Relaxed point defects in GeTeGa2 (I-42d)

Each is one defect in a periodic cell, named by the atoms that it adds and removes. Nearby atoms may have rearranged, and its site needn't be the most stable one. Unless it was free, the lattice is the bulk crystal's, which may come from another functional.

One Te vacancy (Ga24Ge12Te11, charge -2), loosely relaxed in r2SCAN+rVV10:
47
Lattice="2.9663 -8.8989 -5.943 2.9663 8.8989 -5.943 8.8989 -2.9663 5.943" pbc="T T T"
Ge 5.963 -2.899 -8.959
Ge 5.923 2.919 -8.938
Ga 4.497 -4.083 -7.421
Ga 6.867 -1.131 -7.385
Ga 4.901 1.216 -7.396
Ge 8.606 -2.673 -6.049
Ge 3.152 2.733 -6.031
Te 5.934 5.86 -5.956
Te 5.997 -5.828 -5.914
Ge 3.28 -2.644 -5.848
Ge 8.624 2.578 -5.824
Ga 13.564 -4.491 -4.555
Ga 7.079 0.838 -4.551
Ga 4.247 -7.36 -4.525
Ga 10.131 -1.445 -4.533
Ga 4.836 -0.916 -4.54
Ga 4.163 4.373 -4.459
Ga 7.725 -4.268 -4.378
Te 11.851 -2.979 -3.056
Te 5.925 -8.871 -3.022
Ge 8.841 -0.069 -3.001
Ge 3.06 -0.018 -3.006
Te 5.903 2.927 -2.983
Te 11.86 2.919 -2.987
Ge 8.842 5.921 -2.966
Ge 8.914 -5.858 -2.91
Te 5.914 -2.968 -2.857
Ga 10.42 -10.651 -1.531
Ga 7.354 -7.138 -1.473
Ga 4.461 -4.852 -1.453
Ga 1.545 -1.263 -1.529
Ga 10.44 1.08 -1.546
Ga 7.201 4.848 -1.507
Ga 10.474 -4.681 -1.414
Ga 7.481 -1.316 -1.398
Ga 4.413 1.273 -1.438
Te 8.831 2.966 -0.094
Te 9.007 -8.828 -0.04
Ge 0.057 -0.007 -0.049
Ge 5.954 0.017 -0.006
Te 8.811 -3.1 0.135
Ga 10.845 -7.264 1.47
Ga 4.698 -1.484 1.452
Ga 10.667 -1.513 1.501
Ga 7.13 1.523 1.513
Ga 6.914 -4.689 1.555
Te 8.931 0.048 2.974

One Te vacancy (Ga24Ge12Te11, charge -1, atomic moments summing to 0.5 μB), loosely relaxed in r2SCAN+rVV10:
47
Lattice="2.9663 -8.8989 -5.943 2.9663 8.8989 -5.943 8.8989 -2.9663 5.943" pbc="T T T"
Ge 5.927 -2.94 -8.944
Ga 4.477 1.742 -7.455
Ga 4.482 -4.119 -7.381
Ga 7.339 -1.643 -7.424
Te 5.928 5.865 -5.964
Te 5.978 -5.872 -5.885
Ge 8.845 -2.889 -5.931
Ge 3.273 -2.633 -5.857
Ge 8.632 2.616 -5.84
Ga 4.826 -0.891 -4.613
Ga 7.053 0.885 -4.633
Ga 4.218 -7.414 -4.492
Ga 13.615 -4.446 -4.527
Ga 10.18 -1.424 -4.489
Ga 4.163 4.412 -4.457
Ga 7.713 -4.369 -4.342
Ge 8.796 -0.034 -3.055
Te 5.95 -8.907 -3
Ge 2.993 -5.919 -3.015
Te 11.876 -2.942 -3.014
Ge 3.066 -0.018 -3.035
Te 5.881 2.925 -3.004
Te 11.846 2.926 -2.987
Ge 8.86 5.914 -2.985
Ge 8.919 -5.907 -2.875
Te 5.923 -2.946 -2.93
Ga 1.556 -1.278 -1.56
Ga 10.305 1.181 -1.554
Ga 10.405 -10.659 -1.521
Ga 4.492 -4.801 -1.464
Ga 4.405 1.267 -1.45
Ga 7.319 4.734 -1.517
Ga 7.371 -7.16 -1.429
Ga 10.467 -4.681 -1.413
Ga 7.468 -1.302 -1.441
Ge 0.074 -0.013 -0.074
Te 9.02 -8.842 -0.01
Ge 11.812 -0.06 -0.005
Ge 5.952 0.014 -0.028
Te 8.849 2.974 -0.03
Te 8.805 -3.082 0.094
Ga 4.713 -1.496 1.437
Ga 10.827 -7.222 1.472
Ga 6.944 -4.665 1.526
Ga 10.595 -1.527 1.531
Ga 7.116 1.492 1.526
Te 8.913 0.039 3.001

One Te vacancy (Ga24Ge12Te11, charge -3, atomic moments summing to 0.6 μB), loosely relaxed in r2SCAN+rVV10:
47
Lattice="2.9663 -8.8989 -5.943 2.9663 8.8989 -5.943 8.8989 -2.9663 5.943" pbc="T T T"
Ge 5.926 -2.886 -8.905
Te 8.845 -0.013 -8.908
Ge 5.928 2.918 -8.903
Ga 4.44 -4.121 -7.419
Ga 5.009 1.23 -7.273
Ga 6.715 -1.163 -7.197
Ge 8.587 -2.678 -6.022
Ge 3.182 2.768 -6.017
Te 5.978 -5.869 -5.936
Te 5.948 5.873 -5.944
Ge 3.203 -2.726 -5.829
Ge 8.701 2.657 -5.826
Ga 4.886 -1.018 -4.696
Ga 7.046 0.944 -4.7
Ga 4.241 -7.375 -4.488
Ga 13.555 -4.475 -4.523
Ga 10.085 -1.454 -4.484
Ga 7.72 -4.317 -4.398
Ga 4.148 4.422 -4.429
Ge 3.121 -0.077 -3.076
Te 11.865 -2.944 -3.009
Ge 8.797 0.032 -3.049
Te 11.871 2.934 -2.968
Te 5.913 2.971 -2.984
Ge 8.852 5.921 -2.968
Ge 8.922 -5.891 -2.929
Te 5.922 -2.978 -2.891
Ga 10.446 1.062 -1.55
Ga 10.412 -10.665 -1.511
Ga 7.358 -7.149 -1.489
Ga 4.508 -4.83 -1.466
Ga 7.473 -1.277 -1.45
Ga 1.579 -1.237 -1.536
Ga 4.426 1.253 -1.487
Ga 7.188 4.87 -1.504
Ga 10.478 -4.704 -1.44
Te 8.836 2.982 -0.083
Te 8.967 -8.869 -0.026
Ge 0.064 -0.013 -0.034
Ge 5.948 0.015 -0.015
Te 8.856 -3.05 0.089
Ga 10.788 -7.323 1.481
Ga 6.989 -4.625 1.517
Ga 4.692 -1.464 1.474
Ga 10.712 -1.524 1.486
Ga 7.149 1.512 1.49
Te 8.928 0.003 2.953

One Ge vacancy (Ga24Ge11Te12, charge -4), relaxed in r2SCAN+rVV10:
47
Lattice="2.9663 -8.8989 -5.943 2.9663 8.8989 -5.943 8.8989 -2.9663 5.943" pbc="T T T"
Ge 5.908 -2.783 -9.081
Ga 4.477 -4.083 -7.549
Ga 7.457 -1.752 -7.497
Ga 4.428 1.77 -7.5
Te 5.867 -5.897 -5.981
Ge 8.908 -2.97 -5.952
Te 11.887 -0.101 -5.966
Ge 2.989 2.997 -5.955
Te 5.889 -0.022 -5.946
Ga 3.782 -7.83 -4.978
Ga 14.029 -4.042 -4.902
Ga 7.646 -4.478 -4.498
Ga 7.647 1.47 -4.465
Ga 4.223 4.528 -4.477
Ga 4.069 -1.458 -4.395
Ga 10.124 -1.486 -4.431
Ge 3.029 -6.116 -3.154
Te 5.938 -8.871 -3.016
Ge 8.887 -5.936 -2.966
Te 5.896 -2.978 -2.975
Te 11.838 -2.981 -2.981
Ge 8.867 -0.011 -2.961
Te 5.921 2.96 -2.956
Ge 2.81 -0.037 -2.833
Ga 7.435 -7.251 -1.468
Ga 4.393 -4.825 -1.545
Ga 10.357 -4.664 -1.477
Ga 7.377 -1.22 -1.452
Ga 4.389 1.231 -1.458
Ga 10.373 1.248 -1.502
Ga 7.478 4.7 -1.475
Ga 10.848 -11.077 -1.022
Ga 1.15 -0.904 -1.036
Ge 5.942 -5.96 -0.022
Ge 11.845 -5.944 -0.013
Te 3.053 -2.961 0
Ge 5.909 0.021 0.049
Te 8.968 3.006 0.027
Te 8.87 -2.948 0.051
Ga 10.603 -7.49 1.478
Ga 7.219 1.519 1.475
Ga 7.114 -4.505 1.556
Ga 4.803 -1.523 1.628
Ga 10.669 -1.414 1.554
Te 8.929 -5.946 2.968
Te 8.874 0.033 2.993
Ge 6.136 -2.936 3.144

One Ge vacancy (Ga24Ge11Te12, charge +2), relaxed in r2SCAN+rVV10:
47
Lattice="2.9663 -8.8989 -5.943 2.9663 8.8989 -5.943 8.8989 -2.9663 5.943" pbc="T T T"
Ge 6.057 -3.008 -9.001
Ge 5.794 2.989 -8.829
Ga 4.445 -4.056 -7.468
Ga 7.377 -1.751 -7.392
Ga 4.378 1.597 -7.404
Te 5.948 -5.852 -5.991
Ge 8.909 -2.966 -5.962
Te 5.854 -0.063 -5.866
Te 11.848 0.018 -5.886
Ge 8.881 2.929 -5.925
Te 5.897 5.929 -5.936
Ga 14.092 -4.543 -4.914
Ga 7.708 1.36 -4.481
Ga 4.298 4.312 -4.457
Ga 7.659 -4.374 -4.422
Ga 10.194 -1.612 -4.411
Ga 4.009 -1.492 -4.268
Ga 4.517 -7.063 -4.141
Te 12.072 -3.08 -3.159
Ge 8.829 5.792 -3.051
Te 5.97 -8.929 -2.965
Ge 8.913 -5.872 -2.995
Ge 8.934 -0.111 -2.994
Te 5.969 2.832 -2.967
Te 5.888 -2.957 -2.933
Te 11.859 2.927 -2.926
Ge 2.701 -0.016 -2.731
Ga 10.018 -10.301 -1.847
Ga 10.438 -4.654 -1.552
Ga 7.444 -7.107 -1.504
Ga 4.451 -4.711 -1.468
Ga 7.432 -1.245 -1.471
Ga 10.378 1.14 -1.515
Ga 4.409 1.166 -1.454
Ga 7.37 4.63 -1.478
Ga 1.079 -1.181 -1.112
Te 8.989 2.971 -0.085
Ge 11.861 -5.863 -0.008
Te 8.924 -2.97 -0.004
Ge 11.857 -0.054 0.006
Ge 5.979 0.031 -0.013
Ga 7.237 -4.511 1.446
Ga 4.743 -1.491 1.413
Ga 7.168 1.59 1.433
Ga 10.674 -7.368 1.466
Ga 10.628 -1.502 1.538
Te 8.9 0.101 2.952

One Ge vacancy (Ga24Ge11Te12, charge -2), loosely relaxed in r2SCAN+rVV10:
47
Lattice="2.9663 -8.8989 -5.943 2.9663 8.8989 -5.943 8.8989 -2.9663 5.943" pbc="T T T"
Ge 5.856 -2.731 -9.099
Te 8.954 -0.063 -8.892
Ga 4.44 -4.099 -7.56
Ga 4.434 1.767 -7.472
Ga 7.382 -1.773 -7.445
Te 5.901 -5.892 -5.97
Te 11.952 -0.206 -5.976
Ge 8.908 2.897 -5.971
Ge 8.873 -2.977 -5.931
Te 5.858 -0.018 -5.922
Ga 4.102 -7.911 -4.741
Ga 13.693 -3.941 -4.71
Ga 7.669 -4.495 -4.455
Ga 10.083 -1.438 -4.464
Ga 7.599 1.495 -4.46
Ga 4.173 4.616 -4.549
Ga 4.115 -1.518 -4.376
Ge 3.027 -6.142 -3.145
Te 5.941 -2.98 -2.951
Ge 8.851 0.037 -2.976
Te 5.871 3.036 -3.013
Ge 8.906 -5.962 -2.938
Te 11.759 -2.935 -2.93
Ge 2.978 0.099 -2.926
Ge 8.948 5.809 -2.923
Ga 4.433 -4.816 -1.581
Ga 7.476 -7.283 -1.451
Ga 4.485 1.302 -1.453
Ga 10.378 1.296 -1.547
Ga 7.389 4.662 -1.462
Ga 10.341 -4.696 -1.425
Ga 7.426 -1.214 -1.439
Ga 1.306 -0.429 -1.173
Te 2.963 -2.851 -0.082
Ge 11.871 0.089 -0.052
Ge 11.856 -5.962 0.009
Ge 5.96 0.032 0.043
Te 8.923 2.993 0.023
Te 8.892 -2.947 0.077
Ga 10.623 -7.525 1.45
Ga 7.165 -4.586 1.526
Ga 4.792 -1.527 1.539
Ga 10.689 -1.357 1.51
Ga 7.237 1.466 1.549
Te 8.996 -5.906 3
Te 8.895 -0.072 3.063
Ga 7.714 -2.63 4.765

One Ge vacancy (Ga24Ge11Te12, charge -3, atomic moments summing to 0.6 μB), loosely relaxed in r2SCAN+rVV10:
47
Lattice="2.9663 -8.8989 -5.943 2.9663 8.8989 -5.943 8.8989 -2.9663 5.943" pbc="T T T"
Ge 5.887 -2.773 -9.077
Ga 4.466 -4.101 -7.544
Ga 7.431 -1.762 -7.475
Ga 4.434 1.76 -7.482
Te 5.874 -5.904 -5.97
Te 11.92 -0.139 -5.964
Ge 8.912 2.925 -5.962
Ge 2.978 3.013 -5.967
Ge 8.899 -2.978 -5.947
Te 5.887 -0.021 -5.937
Ga 3.899 -7.903 -4.884
Ga 13.875 -3.983 -4.793
Ga 7.647 -4.482 -4.485
Ga 7.633 1.478 -4.46
Ga 4.198 4.553 -4.502
Ga 4.1 -1.484 -4.394
Ga 10.116 -1.477 -4.445
Ge 3.019 -6.125 -3.146
Te 5.943 -8.894 -2.988
Ge 8.894 -5.943 -2.964
Te 5.913 -2.978 -2.961
Te 11.816 -2.972 -2.957
Ge 8.871 0.005 -2.967
Te 5.906 2.995 -2.977
Ge 2.891 0.025 -2.881
Ga 4.406 -4.821 -1.562
Ga 7.455 -7.255 -1.467
Ga 10.35 -4.686 -1.456
Ga 4.43 1.269 -1.456
Ga 10.376 1.271 -1.514
Ga 7.449 4.681 -1.474
Ga 7.398 -1.215 -1.45
Ga 1.228 -0.737 -1.134
Ge 11.854 -5.951 -0.003
Te 3 -2.917 -0.036
Ge 5.931 0.029 0.043
Te 8.953 3.004 0.026
Te 8.877 -2.952 0.053
Ga 10.614 -7.492 1.473
Ga 7.134 -4.527 1.544
Ga 10.666 -1.4 1.533
Ga 7.232 1.495 1.507
Ga 4.782 -1.511 1.584
Te 8.956 -5.913 3
Te 8.881 -0.02 3.03
Ge 6.065 -2.984 3.086
Ga 7.805 -2.323 4.84

One Ge vacancy (Ga24Ge11Te12, charge +1, atomic moments summing to 0.6 μB), loosely relaxed in r2SCAN+rVV10:
47
Lattice="2.9663 -8.8989 -5.943 2.9663 8.8989 -5.943 8.8989 -2.9663 5.943" pbc="T T T"
Ga 5.627 -1.223 -10.836
Ge 6.09 -2.905 -9.006
Ge 5.834 2.942 -8.858
Ga 4.502 -4.045 -7.468
Ga 7.468 -1.739 -7.38
Ga 4.363 1.671 -7.394
Te 5.751 -5.97 -5.912
Ge 8.888 -3.011 -5.9
Te 5.875 -0.035 -5.879
Te 11.817 -0.02 -5.894
Ge 8.898 2.911 -5.936
Ge 2.954 2.958 -5.894
Ga 7.569 -4.476 -4.47
Ga 7.68 1.4 -4.455
Ga 3.881 -7.704 -4.375
Ga 4.305 4.372 -4.439
Ga 10.147 -1.624 -4.341
Ga 4.051 -1.488 -4.328
Te 12.028 -3.047 -3.073
Te 5.946 -8.901 -2.976
Ge 8.903 -5.881 -3.011
Te 5.892 -2.963 -2.951
Ge 8.916 -0.057 -2.959
Te 11.863 2.881 -2.976
Ge 8.842 5.792 -3.033
Te 5.96 2.88 -2.921
Ge 2.773 -0.019 -2.772
Ga 10.038 -10.294 -1.852
Ga 7.443 -7.135 -1.531
Ga 4.481 -4.768 -1.523
Ga 10.399 -4.646 -1.545
Ga 7.4 -1.226 -1.476
Ga 4.357 1.235 -1.401
Ga 10.35 1.199 -1.45
Ga 7.412 4.641 -1.412
Ga 1.217 -1.295 -1.25
Ge 11.85 -5.873 -0.03
Te 3.018 -3.006 0.001
Te 8.904 -2.947 0.003
Ge 5.97 0.07 -0.01
Te 9.116 3.105 0.007
Ga 10.69 -7.419 1.441
Ga 7.226 -4.51 1.437
Ga 7.219 1.638 1.399
Ga 10.638 -1.498 1.546
Ga 4.751 -1.442 1.464
Te 8.915 0.118 2.945

One Ge vacancy (Ga24Ge11Te12, charge -1, atomic moments summing to 0.6 μB), loosely relaxed in r2SCAN+rVV10:
47
Lattice="2.9663 -8.8989 -5.943 2.9663 8.8989 -5.943 8.8989 -2.9663 5.943" pbc="T T T"
Ge 5.888 -2.747 -9.098
Ga 4.406 -4.089 -7.6
Ga 7.395 -1.745 -7.461
Ga 4.435 1.75 -7.467
Te 5.897 -5.874 -6.027
Ge 8.868 -2.971 -5.949
Te 11.95 -0.191 -5.95
Te 5.881 -0.01 -5.943
Ga 4.11 -7.793 -4.811
Ga 13.552 -4.073 -4.651
Ga 4.185 4.602 -4.566
Ga 7.65 -4.487 -4.473
Ga 10.069 -1.441 -4.465
Ga 7.614 1.503 -4.473
Ga 4.128 -1.506 -4.408
Ge 3.004 -6.113 -3.126
Te 5.968 -8.936 -2.988
Ge 8.901 -5.952 -2.969
Te 5.94 -2.97 -2.969
Ge 8.855 0.044 -2.984
Ge 2.985 0.102 -2.955
Te 5.887 3.043 -3.032
Te 11.734 -2.934 -2.912
Ge 9.012 5.834 -2.866
Ga 4.475 -4.817 -1.59
Ga 7.475 -7.261 -1.484
Ga 7.425 -1.212 -1.451
Ga 4.495 1.296 -1.474
Ga 10.385 1.282 -1.542
Ga 7.392 4.664 -1.464
Ga 10.316 -4.705 -1.427
Ga 1.377 -0.664 -1.23
Ga 10.552 6.258 -0.885
Ge 5.973 -5.986 -0.011
Ge 11.858 -5.946 -0.013
Te 3.01 -2.86 -0.043
Ge 5.964 0.033 0.032
Ge 11.874 0.074 -0.049
Te 8.885 2.945 0.008
Te 8.895 -2.94 0.063
Ga 10.639 -7.49 1.447
Ga 7.192 -4.546 1.536
Ga 10.665 -1.355 1.509
Ga 4.835 -1.496 1.579
Ga 7.229 1.444 1.558
Te 9.008 -5.877 3.046
Te 8.885 -0.074 3.07

One Ga vacancy (Ga23Ge12Te12, charge -3), loosely relaxed in r2SCAN+rVV10:
47
Lattice="2.9663 -8.8989 -5.943 2.9663 8.8989 -5.943 8.8989 -2.9663 5.943" pbc="T T T"
Ge 5.929 -2.921 -8.926
Ga 7.477 -1.706 -7.476
Ga 4.526 1.858 -7.521
Ga 4.506 -4.189 -7.405
Ge 8.896 -2.962 -5.951
Te 11.832 -0.018 -5.979
Ge 2.998 2.987 -5.972
Te 5.862 -5.973 -5.909
Te 5.91 -0.007 -5.949
Ge 3.209 -8.474 -5.586
Ga 7.632 -4.494 -4.538
Ga 13.712 -4.302 -4.5
Ga 10.129 -1.493 -4.454
Ga 7.67 1.474 -4.481
Ga 4.197 4.514 -4.482
Ga 4.158 -1.487 -4.434
Ge 3.155 -6.324 -3.314
Te 5.843 -8.862 -3.081
Ge 8.852 -5.945 -2.981
Te 5.903 -3.01 -2.98
Ge 8.883 -0.01 -2.972
Te 5.922 2.972 -2.98
Te 11.831 -2.973 -2.935
Ge 2.933 -0.008 -2.921
Ga 4.274 -4.875 -1.615
Ga 7.333 -7.243 -1.543
Ga 10.357 -4.747 -1.482
Ga 7.37 -1.235 -1.494
Ga 10.382 1.241 -1.498
Ga 7.427 4.71 -1.485
Ga 10.485 -10.765 -1.36
Ga 4.405 1.281 -1.443
Ga 1.353 -1.07 -1.316
Ge 5.885 -5.929 -0.071
Ge 11.851 -5.963 0.014
Te 8.889 -2.963 0.004
Te 2.996 -2.941 -0.021
Ge 5.911 0.004 0.011
Te 8.924 2.992 0.015
Ga 10.7 -7.538 1.539
Ga 7.127 -4.496 1.472
Ga 10.676 -1.46 1.498
Ga 7.163 1.489 1.488
Ga 4.698 -1.457 1.581
Te 8.905 -5.926 2.967
Ge 5.991 -2.972 2.999
Te 8.901 0.008 2.976

One Ga vacancy (Ga23Ge12Te12, charge -2, atomic moments summing to 0.6 μB), loosely relaxed in r2SCAN+rVV10:
47
Lattice="2.9663 -8.8989 -5.943 2.9663 8.8989 -5.943 8.8989 -2.9663 5.943" pbc="T T T"
Ge 5.929 -2.928 -8.926
Ga 7.477 -1.719 -7.478
Ga 4.468 1.746 -7.487
Ga 4.517 -4.214 -7.415
Ge 2.977 -2.983 -5.957
Ge 8.897 -2.967 -5.955
Te 11.814 -0.024 -5.974
Ge 2.993 2.997 -5.971
Te 5.857 -5.976 -5.897
Te 5.91 -0.025 -5.942
Ge 3.168 -8.46 -5.533
Ga 7.64 -4.499 -4.546
Ga 13.687 -4.31 -4.467
Ga 7.652 1.482 -4.479
Ga 4.202 4.51 -4.484
Ga 4.149 -1.496 -4.422
Ga 10.1 -1.489 -4.449
Ge 2.988 -6.266 -3.284
Te 5.855 -8.88 -3.069
Ge 8.853 -5.95 -2.989
Te 5.918 -3.006 -2.994
Ge 8.872 0.005 -2.974
Te 5.926 2.988 -2.982
Te 11.796 -2.993 -2.943
Ge 2.955 0.027 -2.925
Ga 4.372 -4.903 -1.666
Ga 7.349 -7.251 -1.555
Ga 10.337 -4.755 -1.479
Ga 7.384 -1.237 -1.482
Ga 10.384 1.249 -1.508
Ga 7.433 4.712 -1.485
Ga 10.477 -10.746 -1.362
Ga 4.426 1.3 -1.441
Ga 1.448 -1.023 -1.271
Ge 5.916 -5.955 -0.061
Te 3.003 -2.984 -0.048
Te 8.893 -2.97 0.008
Ge 5.925 0.013 0.004
Te 8.939 2.997 0.012
Ga 10.649 -7.487 1.444
Ga 7.139 -4.49 1.474
Ga 10.669 -1.454 1.491
Ga 7.178 1.49 1.493
Ga 4.707 -1.458 1.551
Te 8.944 -5.895 3.014
Ge 5.991 -2.973 2.995
Te 8.907 0.003 2.979

One interstitial Te atom (Ga24Ge12Te13, charge -2), loosely relaxed in r2SCAN+rVV10:
49
Lattice="2.9663 -8.8989 -5.943 2.9663 8.8989 -5.943 8.8989 -2.9663 5.943" pbc="T T T"
Ge 5.974 -3.043 -8.898
Ga 4.502 1.764 -7.526
Ga 7.443 -1.758 -7.444
Ga 4.777 -4.111 -7.086
Ge 8.924 -2.998 -5.966
Te 5.961 0.043 -5.969
Ge 2.996 8.758 -5.878
Ge 3.244 -2.831 -5.763
Te 11.784 -0.072 -5.797
Te 6.045 -5.914 -5.725
Ga 4.22 -7.486 -4.468
Ga 7.727 1.502 -4.516
Ga 4.188 4.411 -4.518
Ga 13.596 -4.542 -4.399
Ga 10.02 -1.502 -4.406
Ga 7.802 -4.389 -4.292
Ga 4.249 -1.231 -4.275
Ge 2.67 0.141 -3.074
Ge 9.067 -6.056 -3.046
Ge 3.041 -5.942 -3.045
Te 11.894 -2.989 -3.002
Ge 8.834 0.006 -2.957
Te 5.937 3.003 -3.033
Te 5.989 -8.914 -2.948
Te 5.978 -2.865 -2.934
Te 11.572 -8.406 -1.872
Ga 4.071 1.495 -1.733
Ga 10.711 -5.049 -1.593
Ga 4.524 -4.709 -1.562
Ga 7.5 4.834 -1.616
Ga 7.525 -7.183 -1.486
Ga 1.453 -1.29 -1.514
Ga 10.39 1.221 -1.544
Ga 10.429 -10.688 -1.331
Ga 7.422 -1.077 -1.331
Ge 5.493 0.115 -0.469
Te 9.034 -3.38 -0.397
Ge 11.901 -0.026 -0.1
Te 8.9 3.037 -0.136
Ge 6.005 -5.909 -0.047
Te 2.981 -3.005 -0.049
Ga 6.803 1.635 0.919
Ga 10.531 -1.677 1.048
Te 8.19 -0.579 1.23
Ga 10.767 -7.445 1.351
Ga 7.288 -4.417 1.389
Ga 4.774 -1.363 1.351
Ge 6.082 -2.828 2.835
Te 8.934 -5.968 2.903

One interstitial Te atom (Ga24Ge12Te13, charge -1, atomic moments summing to 0.5 μB), loosely relaxed in r2SCAN+rVV10:
49
Lattice="2.9663 -8.8989 -5.943 2.9663 8.8989 -5.943 8.8989 -2.9663 5.943" pbc="T T T"
Ge 5.997 -3.008 -8.918
Ga 4.531 1.762 -7.511
Ga 7.451 -1.743 -7.437
Ga 4.794 -4.128 -7.153
Ge 3.034 2.966 -6.053
Ge 8.919 -2.99 -5.962
Te 5.946 0.016 -5.963
Ge 3.006 8.796 -5.881
Te 6.059 -5.971 -5.807
Ge 3.161 -2.919 -5.836
Te 11.78 -0.057 -5.787
Ga 4.237 -7.465 -4.466
Ga 7.714 1.488 -4.505
Ga 4.208 4.424 -4.513
Ga 13.609 -4.512 -4.412
Ga 10.034 -1.518 -4.391
Ga 7.758 -4.402 -4.343
Ga 4.199 -1.327 -4.348
Ge 9.021 -6.027 -3.058
Ge 2.696 0.098 -3.106
Ge 3.049 -5.931 -3.035
Te 11.906 -2.98 -2.995
Te 5.942 -2.891 -2.981
Te 5.952 2.997 -3.035
Te 5.984 -8.899 -2.946
Ge 8.847 0.001 -2.95
Te 11.546 -8.366 -1.949
Ga 4.169 1.381 -1.774
Ga 10.647 -4.983 -1.621
Ga 7.483 4.826 -1.599
Ga 7.516 -7.176 -1.484
Ga 4.518 -4.704 -1.537
Ga 1.46 -1.261 -1.511
Ga 10.397 1.221 -1.541
Ga 7.42 -1.159 -1.384
Ga 10.4 -10.668 -1.304
Te 8.986 -3.308 -0.366
Ge 5.584 0.088 -0.387
Te 8.92 3.046 -0.132
Ge 5.997 -5.92 -0.036
Te 2.988 -2.979 -0.046
Ga 6.864 1.662 0.947
Ga 10.585 -1.638 1.061
Ga 10.701 -7.425 1.44
Ga 7.245 -4.411 1.411
Ga 4.758 -1.377 1.387
Te 8.244 -0.569 1.367
Te 8.919 -5.942 2.921
Ge 6.06 -2.83 2.872

One interstitial Ge atom (Ga24Ge13Te12, charge +2), relaxed in r2SCAN+rVV10:
49
Lattice="2.9663 -8.8989 -5.943 2.9663 8.8989 -5.943 8.8989 -2.9663 5.943" pbc="T T T"
Ge 5.967 -2.913 -8.892
Ge 5.924 2.953 -8.893
Ga 4.529 -4.144 -7.39
Ga 7.442 -1.691 -7.411
Ga 4.438 1.709 -7.431
Ge 2.995 3.041 -5.964
Ge 2.997 -8.873 -5.927
Te 5.95 -5.943 -5.933
Ge 2.986 -2.98 -5.937
Ge 8.895 -2.923 -5.918
Te 5.943 0.026 -5.921
Te 11.873 0.004 -5.92
Ga 7.672 -4.442 -4.479
Ga 4.215 -1.485 -4.478
Ga 4.206 -7.409 -4.423
Ga 13.644 -4.413 -4.429
Ga 10.147 -1.482 -4.425
Ga 7.659 1.526 -4.427
Ga 4.203 4.516 -4.428
Ga 10.043 -7.342 -4.347
Te 5.959 -8.879 -2.967
Te 5.869 -3.046 -3.016
Te 11.866 -2.975 -2.962
Ge 8.908 0.027 -2.967
Te 5.946 3.026 -2.964
Ge 8.823 -5.859 -2.899
Ge 3.112 -0.035 -2.896
Ga 7.301 -1.323 -1.631
Ga 10.527 1.385 -1.641
Ga 10.434 -4.726 -1.49
Ga 4.542 1.301 -1.471
Ga 7.394 4.773 -1.476
Ga 10.381 -10.653 -1.445
Ga 7.406 -7.185 -1.446
Ga 4.418 -4.747 -1.433
Ga 1.538 -1.181 -1.437
Ge 5.954 -5.932 0.015
Te 2.988 -2.953 0.02
Te 8.928 -2.98 0.02
Ge 5.97 -0.018 0.017
Te 8.913 3.02 0.004
Ge 8.936 0.003 0.065
Ga 10.68 -7.44 1.477
Ga 7.136 -4.427 1.494
Ga 4.716 -1.487 1.527
Ga 10.806 -1.499 1.597
Te 9.004 -5.823 2.895
Ge 5.954 -2.955 2.994
Te 8.942 0.026 3.066

One interstitial Ge atom (Ga24Ge13Te12, charge -2), loosely relaxed in r2SCAN+rVV10:
49
Lattice="2.9663 -8.8989 -5.943 2.9663 8.8989 -5.943 8.8989 -2.9663 5.943" pbc="T T T"
Ge 5.921 -0.016 -11.842
Ge 5.925 -2.981 -8.87
Ga 4.045 2.116 -7.766
Ga 4.426 -4.191 -7.408
Ga 7.378 -1.856 -7.298
Te 6.139 0.78 -7.299
Ge 8.948 -3.069 -5.971
Te 5.884 -5.944 -5.908
Ge 8.8 2.813 -5.893
Te 5.94 5.903 -5.904
Ge 2.997 2.978 -5.794
Ge 6.533 -0.707 -5.183
Ga 4.313 -1.376 -4.507
Ga 9.984 -1.43 -4.517
Ga 7.636 -4.443 -4.43
Ga 13.597 -4.424 -4.365
Ga 4.251 4.457 -4.362
Ga 4.087 -7.434 -4.337
Ga 7.662 1.302 -4.328
Ge 2.822 -5.667 -3.177
Te 11.734 -2.905 -3.091
Te 5.992 -9.006 -3.023
Ge 8.852 -5.944 -2.963
Ge 8.916 5.885 -2.977
Te 5.888 -3.063 -2.856
Ge 2.975 -0.043 -2.948
Te 5.96 2.934 -2.913
Te 11.841 2.969 -2.949
Ge 9.033 0.032 -2.828
Ga 10.35 -4.637 -1.567
Ga 10.367 -10.675 -1.458
Ga 7.352 -7.207 -1.508
Ga 7.447 -1.251 -1.499
Ga 4.42 1.228 -1.451
Ga 4.353 -4.861 -1.444
Ga 1.484 -1.233 -1.443
Ga 7.5 4.634 -1.434
Ga 10.467 1.213 -1.31
Ge 11.913 -5.724 -0.103
Te 8.876 -8.885 -0.022
Te 8.877 -2.995 0.033
Ge 5.958 -0.017 -0.028
Te 8.928 2.942 0.052
Ga 10.585 -7.163 1.266
Ga 7.099 -4.529 1.465
Ga 4.778 -1.5 1.484
Ga 10.621 -1.535 1.538
Ga 7.123 1.479 1.495
Te 8.866 -0.018 2.996
